Relaxed structures: Imma SiB3(010) on F-43m LiAlGe(110)

1 cell of SiB3(010) on 2 of LiAlGe(110), with [001] along [001]; the film is strained by +0.8% and −4.0% in the plane and +0.8% along its normal. The learned potential PET-MAD placed the film on the substrate, for up to three pairs of terminations. DFT then relaxed up to 6 Å on each side of the interface, with the rest of the substrate held and the rest of the film rigid, and the same atoms of each slab alone.

The interface (22 Al, 96 B, 22 Ge, 22 Li and 32 Si atoms), relaxed in r2SCAN+rVV10:
194
Lattice="0 5.9513 0 -8.4164 0 0 0 0 61.44" pbc="T T F"
Li -4.209 5.789 6.564
Li -0.001 5.789 6.564
Ge -6.313 1.437 6.786
Ge -2.105 1.437 6.786
Al -4.209 2.587 7.345
Al 0 2.587 7.345
Al -6.312 0.063 8.93
Al -2.104 0.063 8.93
Li -6.312 3.006 9.03
Li -2.104 3.006 9.03
Ge -4.208 4.513 8.971
Ge 0 4.513 8.971
Ge -6.312 1.478 11.115
Ge -2.104 1.478 11.115
Al -4.208 2.965 11.088
Al 0 2.965 11.088
Li -4.208 5.945 11.097
Li 0.001 5.945 11.097
Al -6.312 0 13.198
Al -2.104 0 13.198
Li -6.312 2.976 13.198
Li -2.104 2.976 13.198
Ge -4.208 4.463 13.198
Ge 0 4.463 13.198
Li -4.208 0 15.302
Li 0 0 15.302
Ge -6.312 1.488 15.302
Ge -2.104 1.488 15.302
Al -4.208 2.976 15.302
Al 0 2.976 15.302
Al -6.312 0 17.406
Al -2.104 0 17.406
Li -6.312 2.976 17.406
Li -2.104 2.976 17.406
Ge -4.208 4.463 17.406
Ge 0 4.463 17.406
Li -4.208 0 19.51
Li 0 0 19.51
Ge -6.312 1.488 19.51
Ge -2.104 1.488 19.51
Al -4.208 2.976 19.51
Al 0 2.976 19.51
Al -6.312 0 21.614
Al -2.104 0 21.614
Li -6.312 2.976 21.614
Li -2.104 2.976 21.614
Ge -4.208 4.463 21.614
Ge 0 4.463 21.614
Li -4.228 0.019 23.695
Ge -6.318 1.534 23.735
Ge -2.115 1.513 23.702
Al -0.02 2.97 23.742
Li -8.396 5.95 23.71
Al -4.215 2.99 23.759
Al -2.095 5.767 25.613
Al -6.304 5.807 25.68
Ge -8.407 4.406 25.812
Ge -4.19 4.431 25.815
Li -2.15 2.819 26.154
Li -6.211 2.876 26.477
Al -0.996 0.782 27.949
Ge -6.915 0.766 27.957
Li -4.294 5.858 27.992
Li -0.152 3.792 28.339
Al -2.336 2.515 29.512
Ge -2.239 5.182 29.508
Si -6.433 2.548 29.556
Si -6.454 4.984 29.603
Si -0.071 2.229 30.583
Si -4.371 5.233 30.635
B -5.288 2.276 31.228
B -3.516 2.276 31.246
B -7.695 5.186 31.229
B -1.094 5.203 31.245
B -0.177 0.637 31.729
B -4.395 0.879 31.749
B -4.396 3.659 31.804
B -0.216 3.815 31.788
B -7.14 0.198 32.634
B -1.647 0.216 32.637
B -5.857 1.309 32.636
B -2.932 1.323 32.633
B -5.864 3.18 32.667
B -2.938 3.19 32.671
B -7.154 4.272 32.662
B -1.659 4.295 32.672
B -0.184 0.652 33.522
B -4.396 0.871 33.529
B -4.403 3.605 33.57
B -0.202 3.863 33.564
B -5.331 2.239 34.066
B -3.463 2.245 34.071
B -7.679 5.224 34.067
B -1.123 5.235 34.069
Si -0.185 2.265 34.633
Si -4.406 5.206 34.63
Si -6.328 1.904 35.81
Si -2.458 1.901 35.811
Si -6.682 5.561 35.811
Si -2.138 5.561 35.808
Si -0.193 2.272 36.988
Si -4.403 5.196 36.985
B -5.316 2.235 37.547
B -7.693 5.234 37.546
B -1.125 5.23 37.549
B -3.466 2.24 37.55
B -0.193 0.653 38.092
B -4.401 0.863 38.093
B -4.39 3.598 38.062
B -0.203 3.873 38.062
B -7.141 0.202 38.975
B -1.655 0.206 38.986
B -5.867 1.312 38.976
B -2.937 1.308 38.987
B -5.862 3.182 38.953
B -2.933 3.178 38.963
B -7.145 4.283 38.952
B -1.659 4.288 38.961
B -4.398 3.627 39.847
B -0.194 3.841 39.844
B -0.181 0.62 39.877
B -4.411 0.897 39.875
B -5.332 2.252 40.389
B -3.485 2.257 40.394
B -7.676 5.215 40.39
B -1.107 5.21 40.391
Si -0.199 2.222 40.947
Si -4.397 5.249 40.95
Si -6.346 2.585 42.127
Si -2.473 2.586 42.13
Si -6.666 4.876 42.13
Si -2.12 4.879 42.129
Si -0.194 2.221 43.303
Si -4.401 5.248 43.307
B -5.333 2.255 43.867
B -3.485 2.258 43.864
B -7.674 5.215 43.869
B -1.107 5.211 43.865
B -0.182 0.622 44.38
B -4.411 0.898 44.38
B -4.401 3.629 44.411
B -0.192 3.839 44.412
B -7.141 0.203 45.281
B -1.654 0.207 45.272
B -5.867 1.313 45.28
B -2.937 1.308 45.271
B -5.863 3.182 45.305
B -2.933 3.178 45.293
B -7.145 4.284 45.305
B -1.659 4.288 45.295
B -0.19 0.651 46.166
B -4.402 0.865 46.163
B -4.389 3.596 46.195
B -0.203 3.872 46.194
B -5.315 2.234 46.71
B -3.468 2.24 46.709
B -7.693 5.233 46.713
B -1.124 5.227 46.708
Si -0.189 2.273 47.269
Si -4.407 5.198 47.266
Si -6.328 1.904 48.447
Si -2.458 1.901 48.448
Si -6.682 5.561 48.448
Si -2.138 5.561 48.446
Si -0.188 2.274 49.609
Si -4.404 5.197 49.605
B -5.337 2.229 50.182
B -3.503 2.224 50.176
B -7.676 5.246 50.19
B -1.094 5.238 50.176
B -0.19 0.667 50.728
B -4.421 0.851 50.725
B -4.411 3.601 50.67
B -0.173 3.872 50.677
B -2.933 3.184 51.538
B -7.149 0.222 51.641
B -1.665 0.2 51.592
B -5.875 1.325 51.636
B -2.941 1.3 51.594
B -5.872 3.18 51.583
B -7.137 4.285 51.595
B -1.656 4.272 51.551
B -0.232 0.646 52.528
B -4.394 0.872 52.531
B -4.389 3.681 52.455
B -0.204 3.798 52.459
B -5.17 2.29 52.869
B -7.817 5.196 52.892
B -3.439 2.281 53.027
B -1.136 5.183 53.027
Si -0.628 2.234 53.582
Si -4.318 5.244 53.641
Si -2.379 4.672 54.588
Si -2.425 2.337 54.947

The strained slab of Imma SiB3(010) alone (96 B and 32 Si atoms), relaxed in r2SCAN+rVV10:
128
Lattice="0 5.9513 0 -8.4164 0 0 0 0 40.32" pbc="T T F"
Si -6.722 5.128 7.255
Si -6.917 2.884 7.963
Si -0.683 2.221 8.523
Si -4.964 5.212 8.722
B -5.355 2.29 9.223
B -7.644 5.204 9.195
B -3.497 2.267 9.259
B -0.929 5.181 9.475
B -0.218 0.692 9.721
B -4.434 0.878 9.681
B -4.386 3.651 9.762
B -0.172 3.741 9.778
B -7.157 0.223 10.634
B -5.868 1.322 10.638
B -2.96 1.285 10.612
B -1.678 0.181 10.664
B -5.843 3.193 10.685
B -2.938 3.168 10.661
B -1.658 4.25 10.699
B -7.138 4.283 10.69
B -0.212 0.651 11.531
B -4.409 0.855 11.514
B -4.377 3.599 11.572
B -0.183 3.847 11.584
B -5.31 2.235 12.072
B -3.47 2.219 12.067
B -7.695 5.233 12.067
B -1.123 5.21 12.094
Si -0.196 2.253 12.648
Si -4.397 5.201 12.632
Si -6.335 1.898 13.813
Si -2.465 1.895 13.814
Si -6.689 5.555 13.814
Si -2.145 5.555 13.812
Si -0.2 2.266 14.991
Si -4.41 5.19 14.988
B -7.7 5.228 15.549
B -5.323 2.229 15.55
B -3.474 2.233 15.553
B -1.132 5.224 15.552
B -0.2 0.647 16.095
B -4.408 0.857 16.096
B -4.398 3.591 16.065
B -0.21 3.867 16.065
B -7.148 0.196 16.978
B -1.662 0.2 16.989
B -5.874 1.306 16.979
B -2.944 1.302 16.99
B -5.87 3.176 16.956
B -2.94 3.172 16.966
B -7.152 4.277 16.955
B -1.666 4.282 16.964
B -0.201 3.835 17.848
B -0.188 0.614 17.88
B -4.418 0.891 17.878
B -4.406 3.621 17.85
B -5.34 2.245 18.392
B -3.493 2.251 18.397
B -7.684 5.209 18.393
B -1.114 5.204 18.394
Si -0.206 2.216 18.951
Si -4.404 5.243 18.953
Si -6.354 2.579 20.13
Si -2.481 2.58 20.133
Si -6.674 4.87 20.133
Si -2.127 4.873 20.132
Si -0.202 2.215 21.306
Si -4.408 5.242 21.31
B -5.34 2.249 21.87
B -3.492 2.252 21.867
B -7.682 5.209 21.872
B -1.115 5.205 21.869
B -0.19 0.616 22.383
B -4.418 0.892 22.383
B -4.408 3.623 22.414
B -0.2 3.833 22.415
B -7.148 0.197 23.284
B -1.662 0.2 23.275
B -5.875 1.306 23.283
B -2.944 1.302 23.274
B -5.871 3.176 23.308
B -2.94 3.172 23.296
B -7.152 4.278 23.308
B -1.666 4.282 23.298
B -0.198 0.645 24.169
B -4.41 0.859 24.166
B -4.396 3.59 24.198
B -0.21 3.866 24.197
B -5.323 2.228 24.713
B -3.475 2.234 24.712
B -7.701 5.227 24.716
B -1.131 5.221 24.711
Si -0.196 2.267 25.272
Si -4.415 5.192 25.269
Si -2.145 5.555 26.449
Si -6.335 1.898 26.45
Si -2.465 1.895 26.451
Si -6.689 5.555 26.451
Si -0.195 2.268 27.612
Si -4.412 5.191 27.608
B -5.345 2.223 28.185
B -3.51 2.218 28.179
B -7.683 5.24 28.193
B -1.101 5.232 28.179
B -0.198 0.661 28.731
B -4.428 0.845 28.728
B -4.419 3.595 28.673
B -0.18 3.866 28.68
B -2.941 3.178 29.541
B -7.157 0.216 29.645
B -1.673 0.194 29.595
B -5.882 1.319 29.639
B -2.948 1.293 29.597
B -5.879 3.174 29.586
B -7.145 4.279 29.598
B -1.663 4.266 29.554
B -0.239 0.64 30.531
B -4.401 0.866 30.534
B -4.396 3.675 30.458
B -0.211 3.792 30.462
B -5.177 2.284 30.872
B -7.825 5.19 30.895
B -3.446 2.275 31.03
B -1.143 5.177 31.03
Si -0.635 2.228 31.585
Si -4.325 5.238 31.644
Si -2.387 4.666 32.591
Si -2.433 2.331 32.95
